Relaxed structures from a DFT study of an adlayer of CH3 on W(110)

They can include metastable forms and reference structures, such as a clean host or a free molecule. Learned potentials proposed many of the starting structures, and made any amorphous part.

A slab (CH3W64), relaxed in rev-vdW-DF2 with the first 32 atoms held:
68
Lattice="10.9878 0 0 -3.6626 10.3594 0 0 0 22.5" pbc="T T F"
W 0 0 6
W 2.747 0 6
W 5.494 0 6
W 8.241 0 6
W -0.916 2.59 6
W 1.831 2.59 6
W 4.578 2.59 6
W 7.325 2.59 6
W -1.831 5.18 6
W 0.916 5.18 6
W 3.663 5.18 6
W 6.41 5.18 6
W -2.747 7.769 6
W 0 7.769 6
W 2.747 7.769 6
W 5.494 7.769 6
W 0.916 1.295 8.243
W 3.663 1.295 8.243
W 6.41 1.295 8.243
W 9.156 1.295 8.243
W 0 3.885 8.243
W 2.747 3.885 8.243
W 5.494 3.885 8.243
W 8.241 3.885 8.243
W -0.916 6.475 8.243
W 1.831 6.475 8.243
W 4.578 6.475 8.243
W 7.325 6.475 8.243
W -1.831 9.064 8.243
W 0.916 9.064 8.243
W 3.663 9.064 8.243
W 6.41 9.064 8.243
W 0 -0.001 10.489
W 8.241 0 10.493
W 1.827 2.588 10.491
W 4.581 2.588 10.486
W 7.326 2.591 10.491
W 10.073 2.58 10.482
W -1.825 5.176 10.495
W 0.915 5.18 10.494
W 3.662 5.184 10.491
W 6.41 5.182 10.486
W -2.747 7.769 10.486
W 0.005 7.765 10.495
W 2.756 7.772 10.482
W 5.495 7.769 10.489
W -0.917 10.358 10.486
W 1.831 10.358 10.491
W 2.796 3.85 12.649
W 8.233 3.887 12.65
W 0.911 9.071 12.65
W 0.922 1.314 12.659
W 3.667 1.289 12.659
W 6.417 1.29 12.659
W 9.167 1.304 12.654
W 0.025 3.89 12.69
W 5.501 3.883 12.659
W 1.835 6.45 12.69
W -0.944 6.495 12.675
W 4.562 6.462 12.659
W 7.328 6.47 12.655
W -1.826 9.064 12.655
W 3.658 9.051 12.654
W 6.412 9.063 12.652
C 0.288 5.624 14.382
H 0.24 4.569 14.79
H 1.266 6.02 14.79
H -0.501 6.181 14.95

A slab (C4H12W64), relaxed in rev-vdW-DF2 with the first 32 atoms held:
80
Lattice="10.9878 0 0 -3.6626 10.3594 0 0 0 22.5" pbc="T T F"
W 0 0 6
W 2.747 0 6
W 5.494 0 6
W 8.241 0 6
W -0.916 2.59 6
W 1.831 2.59 6
W 4.578 2.59 6
W 7.325 2.59 6
W -1.831 5.18 6
W 0.916 5.18 6
W 3.663 5.18 6
W 6.41 5.18 6
W -2.747 7.769 6
W 0 7.769 6
W 2.747 7.769 6
W 5.494 7.769 6
W 0.916 1.295 8.243
W 3.663 1.295 8.243
W 6.41 1.295 8.243
W 9.156 1.295 8.243
W 0 3.885 8.243
W 2.747 3.885 8.243
W 5.494 3.885 8.243
W 8.241 3.885 8.243
W -0.916 6.475 8.243
W 1.831 6.475 8.243
W 4.578 6.475 8.243
W 7.325 6.475 8.243
W -1.831 9.064 8.243
W 0.916 9.064 8.243
W 3.663 9.064 8.243
W 6.41 9.064 8.243
W 2.747 0 10.502
W 5.492 0.002 10.489
W 8.241 0 10.494
W -0.915 2.59 10.494
W 1.825 2.595 10.47
W 4.578 2.59 10.502
W 7.332 2.585 10.47
W 0.916 5.18 10.494
W 3.665 5.178 10.488
W 6.41 5.18 10.502
W 9.154 5.181 10.488
W -2.747 7.77 10.502
W 0.006 7.765 10.47
W 2.747 7.769 10.494
W 5.487 7.774 10.47
W -3.66 10.358 10.488
W 9.097 1.337 12.646
W 0.059 3.843 12.646
W 1.772 6.516 12.646
W 3.722 9.023 12.646
W 0.908 1.282 12.69
W 3.652 1.303 12.665
W 6.4 1.284 12.69
W 2.756 3.896 12.69
W 5.505 3.877 12.665
W 8.248 3.897 12.69
W -0.925 6.463 12.69
W 4.571 6.462 12.69
W 7.314 6.482 12.665
W -1.82 9.057 12.666
W 0.923 9.077 12.689
W 6.419 9.076 12.69
C 4.876 0.437 14.39
C 4.281 4.743 14.39
C 8.537 5.617 14.39
C -3.045 9.922 14.391
H 0.655 0.629 14.777
H 5.868 0.828 14.777
H 3.288 4.353 14.777
H 8.499 4.551 14.776
H 4.319 5.81 14.776
H -1.458 6.008 14.777
H 6.95 9.531 14.776
H 1.175 9.73 14.776
H 4.102 0.984 14.984
H 5.054 4.197 14.985
H 7.764 6.164 14.983
H -2.272 9.375 14.985

A slab (C4H12W64), relaxed in rev-vdW-DF2 with the first 32 atoms held:
80
Lattice="10.9878 0 0 -3.6626 10.3594 0 0 0 22.5" pbc="T T F"
W 0 0 6
W 2.747 0 6
W 5.494 0 6
W 8.241 0 6
W -0.916 2.59 6
W 1.831 2.59 6
W 4.578 2.59 6
W 7.325 2.59 6
W -1.831 5.18 6
W 0.916 5.18 6
W 3.663 5.18 6
W 6.41 5.18 6
W -2.747 7.769 6
W 0 7.769 6
W 2.747 7.769 6
W 5.494 7.769 6
W 0.916 1.295 8.243
W 3.663 1.295 8.243
W 6.41 1.295 8.243
W 9.156 1.295 8.243
W 0 3.885 8.243
W 2.747 3.885 8.243
W 5.494 3.885 8.243
W 8.241 3.885 8.243
W -0.916 6.475 8.243
W 1.831 6.475 8.243
W 4.578 6.475 8.243
W 7.325 6.475 8.243
W -1.831 9.064 8.243
W 0.916 9.064 8.243
W 3.663 9.064 8.243
W 6.41 9.064 8.243
W 1.84 2.58 10.483
W 4.57 2.6 10.483
W 7.334 2.58 10.483
W 10.063 2.6 10.484
W -1.831 5.184 10.491
W 0.923 5.183 10.497
W 3.663 5.184 10.491
W 6.417 5.182 10.497
W 0.002 7.774 10.488
W 2.745 7.765 10.488
W 5.496 7.774 10.488
W 8.239 7.765 10.488
W -0.916 10.355 10.491
W 1.824 10.357 10.497
W 4.578 10.355 10.491
W 7.318 10.357 10.497
W 0.893 1.331 12.639
W 6.387 1.331 12.639
W 0.023 3.848 12.639
W 5.516 3.848 12.639
W 3.651 1.301 12.695
W 9.145 1.301 12.696
W 2.758 3.879 12.695
W 8.252 3.879 12.696
W -0.91 6.43 12.678
W 4.584 6.43 12.677
W 1.791 6.491 12.675
W 7.284 6.491 12.674
W 0.956 9.049 12.675
W 6.45 9.048 12.674
W -1.837 9.109 12.677
W 3.657 9.109 12.678
C 3.024 5.619 14.377
C 8.517 5.62 14.377
C -0.277 9.92 14.377
C 5.218 9.919 14.377
H 3.435 0.613 14.792
H 8.931 0.611 14.792
H 2.973 4.568 14.792
H 8.466 4.568 14.792
H -1.487 6.016 14.776
H 4.008 6.015 14.775
H -1.262 9.524 14.775
H 4.234 9.522 14.776
H 2.234 6.189 14.933
H 7.726 6.189 14.933
H 0.512 9.351 14.936
H 6.008 9.35 14.935

A slab (C4H12W64), relaxed in rev-vdW-DF2 with the first 32 atoms held:
80
Lattice="10.9878 0 0 -3.6626 10.3594 0 0 0 22.5" pbc="T T F"
W 0 0 6
W 2.747 0 6
W 5.494 0 6
W 8.241 0 6
W -0.916 2.59 6
W 1.831 2.59 6
W 4.578 2.59 6
W 7.325 2.59 6
W -1.831 5.18 6
W 0.916 5.18 6
W 3.663 5.18 6
W 6.41 5.18 6
W -2.747 7.769 6
W 0 7.769 6
W 2.747 7.769 6
W 5.494 7.769 6
W 0.916 1.295 8.243
W 3.663 1.295 8.243
W 6.41 1.295 8.243
W 9.156 1.295 8.243
W 0 3.885 8.243
W 2.747 3.885 8.243
W 5.494 3.885 8.243
W 8.241 3.885 8.243
W -0.916 6.475 8.243
W 1.831 6.475 8.243
W 4.578 6.475 8.243
W 7.325 6.475 8.243
W -1.831 9.064 8.243
W 0.916 9.064 8.243
W 3.663 9.064 8.243
W 6.41 9.064 8.243
W -0.001 0 10.488
W 2.752 0 10.499
W 5.495 0.004 10.488
W 8.246 0.002 10.498
W 1.835 2.586 10.473
W 4.58 2.589 10.499
W 7.334 2.583 10.47
W 10.072 2.585 10.498
W 0.916 5.178 10.495
W 3.666 5.177 10.488
W 6.411 5.179 10.5
W 9.153 5.177 10.488
W -2.745 7.764 10.499
W 0.012 7.761 10.473
W 2.749 7.769 10.495
W 5.499 7.768 10.473
W 0.064 3.876 12.637
W -1.801 9.043 12.638
W 3.692 9.006 12.637
W 0.93 1.268 12.685
W 3.635 1.288 12.672
W 6.413 1.274 12.684
W 9.119 1.321 12.675
W 2.76 3.894 12.684
W 5.516 3.869 12.66
W 8.261 3.888 12.684
W -0.915 6.453 12.696
W 1.781 6.51 12.652
W 4.574 6.459 12.684
W 7.322 6.503 12.672
W 0.936 9.071 12.696
W 6.44 9.06 12.685
C 4.871 0.443 14.392
C 10.351 0.45 14.38
C 4.292 4.735 14.384
C 8.532 5.62 14.392
H 0.351 0.844 14.774
H 5.869 0.83 14.769
H 3.298 4.345 14.768
H 8.5 4.55 14.77
H 4.328 5.802 14.768
H -1.465 6.013 14.782
H 1.169 9.737 14.783
H 6.646 9.747 14.774
H 4.102 0.99 14.991
H 9.571 1.002 14.963
H 5.062 4.19 14.982
H 7.76 6.162 14.991

A slab (C4H12W64), relaxed in rev-vdW-DF2 with the first 32 atoms held:
80
Lattice="10.9878 0 0 -3.6626 10.3594 0 0 0 22.5" pbc="T T F"
W 0 0 6
W 2.747 0 6
W 5.494 0 6
W 8.241 0 6
W -0.916 2.59 6
W 1.831 2.59 6
W 4.578 2.59 6
W 7.325 2.59 6
W -1.831 5.18 6
W 0.916 5.18 6
W 3.663 5.18 6
W 6.41 5.18 6
W -2.747 7.769 6
W 0 7.769 6
W 2.747 7.769 6
W 5.494 7.769 6
W 0.916 1.295 8.243
W 3.663 1.295 8.243
W 6.41 1.295 8.243
W 9.156 1.295 8.243
W 0 3.885 8.243
W 2.747 3.885 8.243
W 5.494 3.885 8.243
W 8.241 3.885 8.243
W -0.916 6.475 8.243
W 1.831 6.475 8.243
W 4.578 6.475 8.243
W 7.325 6.475 8.243
W -1.831 9.064 8.243
W 0.916 9.064 8.243
W 3.663 9.064 8.243
W 6.41 9.064 8.243
W -0.909 2.589 10.499
W 1.832 2.59 10.488
W 4.585 2.588 10.499
W 7.325 2.59 10.489
W -1.816 5.169 10.473
W 0.919 5.174 10.499
W 3.678 5.169 10.473
W 6.413 5.174 10.499
W -2.74 7.768 10.499
W 0 7.769 10.488
W 2.754 7.769 10.499
W 5.494 7.77 10.489
W -3.647 10.349 10.473
W 1.847 10.349 10.472
W -0.912 10.353 10.499
W 4.582 10.353 10.499
W 3.704 1.266 12.632
W 9.197 1.267 12.632
W 1.872 6.446 12.632
W 7.366 6.447 12.632
W 0.952 1.29 12.686
W 6.446 1.291 12.686
W -0.026 3.903 12.684
W 2.764 3.852 12.686
W 5.468 3.904 12.684
W 8.258 3.852 12.686
W -0.879 6.47 12.686
W 4.614 6.47 12.686
W 0.932 9.031 12.686
W 6.427 9.032 12.686
W -1.857 9.083 12.684
W 3.637 9.084 12.684
C 1.207 3.032 14.388
C 6.701 3.032 14.387
C -0.623 8.211 14.388
C 4.869 8.211 14.389
H 1.167 1.968 14.778
H 6.66 1.97 14.779
H 2.197 3.426 14.777
H 7.69 3.427 14.777
H -0.664 7.149 14.779
H 4.828 7.147 14.777
H 0.367 8.606 14.776
H 5.858 8.604 14.779
H 0.431 3.581 14.977
H 5.925 3.582 14.976
H -1.399 8.761 14.977
H 4.094 8.76 14.979

A slab (C6H18W64), relaxed in rev-vdW-DF2 with the first 32 atoms held:
88
Lattice="10.9878 0 0 -3.6626 10.3594 0 0 0 22.5" pbc="T T F"
W 0 0 6
W 2.747 0 6
W 5.494 0 6
W 8.241 0 6
W -0.916 2.59 6
W 1.831 2.59 6
W 4.578 2.59 6
W 7.325 2.59 6
W -1.831 5.18 6
W 0.916 5.18 6
W 3.663 5.18 6
W 6.41 5.18 6
W -2.747 7.769 6
W 0 7.769 6
W 2.747 7.769 6
W 5.494 7.769 6
W 0.916 1.295 8.243
W 3.663 1.295 8.243
W 6.41 1.295 8.243
W 9.156 1.295 8.243
W 0 3.885 8.243
W 2.747 3.885 8.243
W 5.494 3.885 8.243
W 8.241 3.885 8.243
W -0.916 6.475 8.243
W 1.831 6.475 8.243
W 4.578 6.475 8.243
W 7.325 6.475 8.243
W -1.831 9.064 8.243
W 0.916 9.064 8.243
W 3.663 9.064 8.243
W 6.41 9.064 8.243
W -0.919 2.602 10.486
W 1.841 2.59 10.491
W 4.574 2.602 10.486
W 7.335 2.59 10.491
W -1.826 5.179 10.496
W 0.928 5.18 10.507
W 3.668 5.179 10.496
W 6.422 5.18 10.507
W -2.745 7.762 10.491
W 0.004 7.771 10.486
W 2.749 7.762 10.491
W 5.498 7.771 10.486
W 1.829 10.34 10.478
W 7.323 10.34 10.478
W -0.919 10.356 10.49
W 4.574 10.356 10.49
W 0.913 1.322 12.659
W 3.678 1.266 12.665
W 6.407 1.322 12.659
W 9.172 1.266 12.665
W 2.774 3.838 12.748
W 8.268 3.838 12.748
W -0.009 3.856 12.666
W 5.485 3.856 12.666
W -0.902 6.426 12.669
W 4.591 6.426 12.669
W 1.796 6.495 12.668
W 7.29 6.495 12.668
W 0.974 9.047 12.672
W 6.468 9.047 12.672
W -1.824 9.125 12.672
W 3.67 9.125 12.672
C 1.099 2.918 14.425
C 6.593 2.918 14.425
C 3.083 5.763 14.408
C 8.576 5.763 14.409
C -0.25 9.912 14.382
C 5.244 9.912 14.382
H 3.463 0.614 14.774
H 8.957 0.614 14.774
H 0.949 1.846 14.768
H 6.443 1.846 14.768
H -1.452 6.261 14.76
H 4.042 6.26 14.76
H -1.242 9.524 14.768
H 4.252 9.523 14.768
H 2.066 3.195 14.906
H 7.559 3.195 14.907
H 0.292 3.502 14.943
H 5.786 3.503 14.942
H 3.133 4.771 14.911
H 8.627 4.771 14.911
H 2.259 6.338 14.912
H 7.752 6.338 14.912
H 0.534 9.351 14.953
H 6.028 9.35 14.953

A slab (C6H18W64), relaxed in rev-vdW-DF2 with the first 32 atoms held:
88
Lattice="10.9878 0 0 -3.6626 10.3594 0 0 0 22.5" pbc="T T F"
W 0 0 6
W 2.747 0 6
W 5.494 0 6
W 8.241 0 6
W -0.916 2.59 6
W 1.831 2.59 6
W 4.578 2.59 6
W 7.325 2.59 6
W -1.831 5.18 6
W 0.916 5.18 6
W 3.663 5.18 6
W 6.41 5.18 6
W -2.747 7.769 6
W 0 7.769 6
W 2.747 7.769 6
W 5.494 7.769 6
W 0.916 1.295 8.243
W 3.663 1.295 8.243
W 6.41 1.295 8.243
W 9.156 1.295 8.243
W 0 3.885 8.243
W 2.747 3.885 8.243
W 5.494 3.885 8.243
W 8.241 3.885 8.243
W -0.916 6.475 8.243
W 1.831 6.475 8.243
W 4.578 6.475 8.243
W 7.325 6.475 8.243
W -1.831 9.064 8.243
W 0.916 9.064 8.243
W 3.663 9.064 8.243
W 6.41 9.064 8.243
W -0.919 2.602 10.487
W 1.842 2.591 10.491
W 4.575 2.602 10.486
W 7.335 2.591 10.491
W -1.826 5.179 10.496
W 0.928 5.18 10.507
W 3.668 5.179 10.496
W 6.422 5.18 10.507
W -2.745 7.762 10.491
W 0.004 7.77 10.486
W 2.749 7.762 10.491
W 5.498 7.771 10.486
W 1.829 10.34 10.478
W 7.323 10.34 10.478
W -0.919 10.356 10.49
W 4.574 10.357 10.49
W 0.912 1.322 12.659
W 3.678 1.266 12.665
W 6.406 1.323 12.659
W 9.171 1.267 12.665
W 2.774 3.838 12.748
W 8.268 3.839 12.748
W -0.008 3.856 12.666
W 5.485 3.856 12.666
W -0.903 6.426 12.669
W 4.591 6.426 12.669
W 1.797 6.495 12.667
W 7.29 6.496 12.667
W 0.975 9.047 12.672
W 6.468 9.047 12.672
W -1.823 9.125 12.671
W 3.671 9.126 12.671
C 1.099 2.919 14.425
C 6.593 2.919 14.425
C 3.083 5.766 14.408
C 8.575 5.765 14.409
C -0.25 9.912 14.382
C 5.244 9.912 14.382
H 3.463 0.614 14.771
H 8.956 0.614 14.773
H 0.953 1.847 14.769
H 6.447 1.847 14.769
H -1.455 6.263 14.761
H 4.043 6.262 14.76
H -1.243 9.524 14.767
H 4.251 9.523 14.767
H 2.067 3.198 14.903
H 7.56 3.199 14.905
H 0.294 3.501 14.946
H 5.785 3.501 14.944
H 3.132 4.773 14.91
H 8.621 4.773 14.912
H 2.26 6.342 14.912
H 7.75 6.343 14.91
H 0.533 9.349 14.954
H 6.027 9.349 14.953

A slab (C6H18W64), relaxed in rev-vdW-DF2 with the first 32 atoms held:
88
Lattice="10.9878 0 0 -3.6626 10.3594 0 0 0 22.5" pbc="T T F"
W 0 0 6
W 2.747 0 6
W 5.494 0 6
W 8.241 0 6
W -0.916 2.59 6
W 1.831 2.59 6
W 4.578 2.59 6
W 7.325 2.59 6
W -1.831 5.18 6
W 0.916 5.18 6
W 3.663 5.18 6
W 6.41 5.18 6
W -2.747 7.769 6
W 0 7.769 6
W 2.747 7.769 6
W 5.494 7.769 6
W 0.916 1.295 8.243
W 3.663 1.295 8.243
W 6.41 1.295 8.243
W 9.156 1.295 8.243
W 0 3.885 8.243
W 2.747 3.885 8.243
W 5.494 3.885 8.243
W 8.241 3.885 8.243
W -0.916 6.475 8.243
W 1.831 6.475 8.243
W 4.578 6.475 8.243
W 7.325 6.475 8.243
W -1.831 9.064 8.243
W 0.916 9.064 8.243
W 3.663 9.064 8.243
W 6.41 9.064 8.243
W -0.915 2.59 10.495
W 1.822 2.578 10.486
W 4.572 2.587 10.478
W 7.33 2.58 10.472
W -1.816 5.176 10.501
W 0.908 5.193 10.494
W 3.669 5.183 10.487
W 6.42 5.193 10.483
W -2.732 7.761 10.51
W 0.003 7.77 10.498
W 2.749 7.773 10.491
W 5.498 7.774 10.49
W -0.928 10.353 10.493
W 1.835 10.354 10.483
W 4.578 10.356 10.493
W 7.32 10.351 10.494
W 5.513 3.847 12.647
W 2.762 3.937 12.647
W 0.981 1.318 12.702
W 6.39 1.298 12.658
W 9.095 1.28 12.652
W 3.676 1.359 12.663
W 0.022 3.831 12.723
W 8.277 3.854 12.662
W -0.876 6.427 12.74
W 4.599 6.423 12.681
W 1.836 6.47 12.674
W 7.276 6.466 12.673
W 0.941 9.031 12.673
W 6.439 9.031 12.671
W -1.858 9.116 12.67
W 3.632 9.083 12.684
C 5.216 2.149 14.391
C 8.439 5.495 14.392
C 3.044 5.624 14.39
C -0.574 8.371 14.403
C 5.227 9.916 14.373
C 0.528 2.713 14.654
H 8.921 0.624 14.754
H 0.75 1.602 14.794
H 4.212 1.786 14.771
H 5.277 3.224 14.75
H 8.296 4.429 14.756
H 3.021 4.558 14.765
H 4.026 6.024 14.787
H 0.383 8.857 14.773
H 4.247 9.521 14.779
H -1.578 5.777 14.872
H 7.637 6.085 14.913
H -0.533 7.37 14.891
H -1.402 8.941 14.908
H 6.023 9.371 14.946
H 5.983 1.595 14.988
H 2.248 6.164 14.965
H -0.428 2.835 15.195
H 1.335 3.194 15.23

A slab (C6H18W64), relaxed in rev-vdW-DF2 with the first 32 atoms held:
88
Lattice="10.9878 0 0 -3.6626 10.3594 0 0 0 22.5" pbc="T T F"
W 0 0 6
W 2.747 0 6
W 5.494 0 6
W 8.241 0 6
W -0.916 2.59 6
W 1.831 2.59 6
W 4.578 2.59 6
W 7.325 2.59 6
W -1.831 5.18 6
W 0.916 5.18 6
W 3.663 5.18 6
W 6.41 5.18 6
W -2.747 7.769 6
W 0 7.769 6
W 2.747 7.769 6
W 5.494 7.769 6
W 0.916 1.295 8.243
W 3.663 1.295 8.243
W 6.41 1.295 8.243
W 9.156 1.295 8.243
W 0 3.885 8.243
W 2.747 3.885 8.243
W 5.494 3.885 8.243
W 8.241 3.885 8.243
W -0.916 6.475 8.243
W 1.831 6.475 8.243
W 4.578 6.475 8.243
W 7.325 6.475 8.243
W -1.831 9.064 8.243
W 0.916 9.064 8.243
W 3.663 9.064 8.243
W 6.41 9.064 8.243
W 2.747 0 10.51
W 5.503 0 10.488
W 8.249 0.01 10.488
W -0.902 2.58 10.509
W 1.834 2.585 10.495
W 4.578 2.591 10.489
W 7.333 2.598 10.486
W 0.908 5.169 10.488
W 3.672 5.175 10.48
W 6.412 5.178 10.493
W 9.152 5.17 10.485
W -2.747 7.769 10.489
W 0.004 7.761 10.488
W 2.741 7.774 10.491
W 5.501 7.762 10.48
W -3.657 10.358 10.495
W 6.422 1.224 12.669
W 0.947 1.273 12.745
W 3.668 1.296 12.67
W 9.103 1.291 12.67
W 2.78 3.849 12.674
W -0.014 3.936 12.67
W 5.473 3.916 12.67
W 8.278 3.858 12.664
W -0.844 6.487 12.668
W 1.875 6.496 12.657
W 4.572 6.479 12.664
W 7.289 6.484 12.671
W 3.657 9.016 12.658
W 6.455 9.045 12.674
W -1.83 9.059 12.67
W 0.883 9.089 12.738
C 10.23 0.338 14.409
C 4.932 0.586 14.426
C 1.26 3.191 14.409
C 7.057 4.722 14.369
C 3.4 7.307 14.404
C -0.737 8.107 14.425
H 5.901 1.079 14.76
H 2.226 3.67 14.767
H 6.066 4.331 14.759
H 7.095 5.785 14.761
H 2.409 6.909 14.779
H -0.875 7.028 14.758
H 3.445 8.374 14.781
H 6.435 9.628 14.766
H 0.204 0.63 14.893
H 9.419 0.919 14.925
H 4.117 1.181 14.923
H 1.302 2.188 14.896
H 0.443 3.766 14.924
H 7.841 4.166 14.947
H 0.208 8.399 14.934
H -1.565 8.675 14.931
H 1.306 9.962 14.944
H 4.184 6.753 14.982

A slab (C8H24W64), relaxed in rev-vdW-DF2 with the first 32 atoms held:
96
Lattice="10.9878 0 0 -3.6626 10.3594 0 0 0 22.5" pbc="T T F"
W 0 0 6
W 2.747 0 6
W 5.494 0 6
W 8.241 0 6
W -0.916 2.59 6
W 1.831 2.59 6
W 4.578 2.59 6
W 7.325 2.59 6
W -1.831 5.18 6
W 0.916 5.18 6
W 3.663 5.18 6
W 6.41 5.18 6
W -2.747 7.769 6
W 0 7.769 6
W 2.747 7.769 6
W 5.494 7.769 6
W 0.916 1.295 8.243
W 3.663 1.295 8.243
W 6.41 1.295 8.243
W 9.156 1.295 8.243
W 0 3.885 8.243
W 2.747 3.885 8.243
W 5.494 3.885 8.243
W 8.241 3.885 8.243
W -0.916 6.475 8.243
W 1.831 6.475 8.243
W 4.578 6.475 8.243
W 7.325 6.475 8.243
W -1.831 9.064 8.243
W 0.916 9.064 8.243
W 3.663 9.064 8.243
W 6.41 9.064 8.243
W 2.738 0.014 10.473
W 5.48 0.011 10.489
W 10.959 0.005 10.498
W 1.837 2.58 10.495
W 4.584 2.587 10.484
W 7.353 2.585 10.505
W 10.06 2.594 10.489
W 0.911 5.184 10.477
W 3.653 5.176 10.484
W 6.417 5.182 10.495
W 9.146 5.203 10.492
W 5.5 7.747 10.497
W 0.008 7.775 10.489
W 2.749 7.76 10.483
W 8.235 7.772 10.498
W 4.591 10.353 10.469
W 0.946 1.331 12.645
W 6.406 1.251 12.61
W 2.75 3.946 12.637
W 0.025 3.962 12.637
W -1.859 9.031 12.649
W 3.623 9.032 12.632
W 0.869 9.077 12.649
W 5.445 3.822 12.652
W 8.257 3.869 12.69
W -0.943 6.495 12.655
W 1.828 6.514 12.714
W 4.625 6.458 12.684
W 6.368 9.143 12.674
W 3.605 1.287 12.79
W 9.15 1.315 12.846
W 7.267 6.456 12.796
C 5.357 2.153 14.408
C 1.539 4.647 14.436
C -1.963 7.395 14.449
C 2.115 8.354 14.421
C 2.246 1.325 14.678
H 1.106 1.401 14.709
C 8.701 2.675 14.703
C 5.903 6.482 14.703
H 3.093 8.861 14.715
C 6 10.352 14.711
H 5.489 3.228 14.757
H 8.283 3.743 14.761
H 0.562 4.162 14.755
H 4.765 6.356 14.752
H -1.879 8.479 14.774
H 6.433 9.297 14.75
H 6.2 1.585 14.875
H 4.455 1.794 14.936
H 1.486 5.654 14.902
H -1.081 6.88 14.923
H 1.313 9.017 14.861
H 2.336 4.109 14.998
H 8.134 7.012 14.979
H 2.115 7.434 15.033
H 2.461 0.403 15.241
H 9.655 2.75 15.246
H 10.401 0.537 15.32
H 7.991 2.127 15.338
H 2.508 2.186 15.314
H 6.252 5.6 15.265
H 6.058 7.385 15.315
H 5.061 10.281 15.282

A slab (C8H24W64), relaxed in rev-vdW-DF2 with the first 32 atoms held:
96
Lattice="10.9878 0 0 -3.6626 10.3594 0 0 0 22.5" pbc="T T F"
W 0 0 6
W 2.747 0 6
W 5.494 0 6
W 8.241 0 6
W -0.916 2.59 6
W 1.831 2.59 6
W 4.578 2.59 6
W 7.325 2.59 6
W -1.831 5.18 6
W 0.916 5.18 6
W 3.663 5.18 6
W 6.41 5.18 6
W -2.747 7.769 6
W 0 7.769 6
W 2.747 7.769 6
W 5.494 7.769 6
W 0.916 1.295 8.243
W 3.663 1.295 8.243
W 6.41 1.295 8.243
W 9.156 1.295 8.243
W 0 3.885 8.243
W 2.747 3.885 8.243
W 5.494 3.885 8.243
W 8.241 3.885 8.243
W -0.916 6.475 8.243
W 1.831 6.475 8.243
W 4.578 6.475 8.243
W 7.325 6.475 8.243
W -1.831 9.064 8.243
W 0.916 9.064 8.243
W 3.663 9.064 8.243
W 6.41 9.064 8.243
W 2.747 0.008 10.488
W 5.492 0.002 10.509
W 10.966 0.009 10.488
W 1.835 2.577 10.493
W 4.581 2.587 10.479
W 7.344 2.586 10.499
W 10.066 2.592 10.488
W 0.904 5.182 10.472
W 3.658 5.18 10.473
W 6.411 5.19 10.488
W 9.142 5.198 10.488
W -2.747 7.77 10.487
W -0.004 7.773 10.474
W 2.744 7.775 10.485
W 5.487 7.769 10.511
W 4.584 10.349 10.498
W 6.378 1.315 12.619
W 5.436 3.842 12.637
W 0.022 3.941 12.641
W 2.742 3.923 12.631
W -0.95 6.496 12.645
W 1.806 6.461 12.639
W -1.871 9.035 12.644
W 6.384 9.122 12.622
W 0.917 1.32 12.673
W 8.237 3.891 12.677
W 4.567 6.482 12.681
W 0.913 9.065 12.671
W 3.581 1.31 12.787
W 9.143 1.374 12.806
W 7.245 6.455 12.795
W 3.6 9.081 12.801
C 5.335 2.22 14.425
C 1.556 4.771 14.384
C -1.971 7.396 14.436
C 5.364 9.845 14.466
H 1.079 1.249 14.732
C 2.222 1.334 14.684
C 8.699 2.711 14.697
H 5.407 3.311 14.743
H 8.354 3.804 14.743
H 1.578 5.852 14.732
H 4.744 6.355 14.738
C 5.887 6.452 14.692
H 1.069 9.028 14.738
C 2.208 9.139 14.689
H 0.564 4.376 14.761
H -1.877 8.477 14.771
H 6.269 9.295 14.847
H 9.113 0.494 14.927
H 4.42 1.852 14.93
H -1.098 6.872 14.912
H 6.177 1.72 14.951
H 2.333 4.276 15.01
H 8.117 7.018 14.958
H 4.487 9.371 14.958
H 9.658 2.746 15.236
H 6.21 5.554 15.244
H 2.543 0.446 15.252
H 2.401 2.231 15.3
H 7.954 2.22 15.343
H 6.059 7.335 15.327
H 2.55 8.26 15.261
H 2.373 10.044 15.293
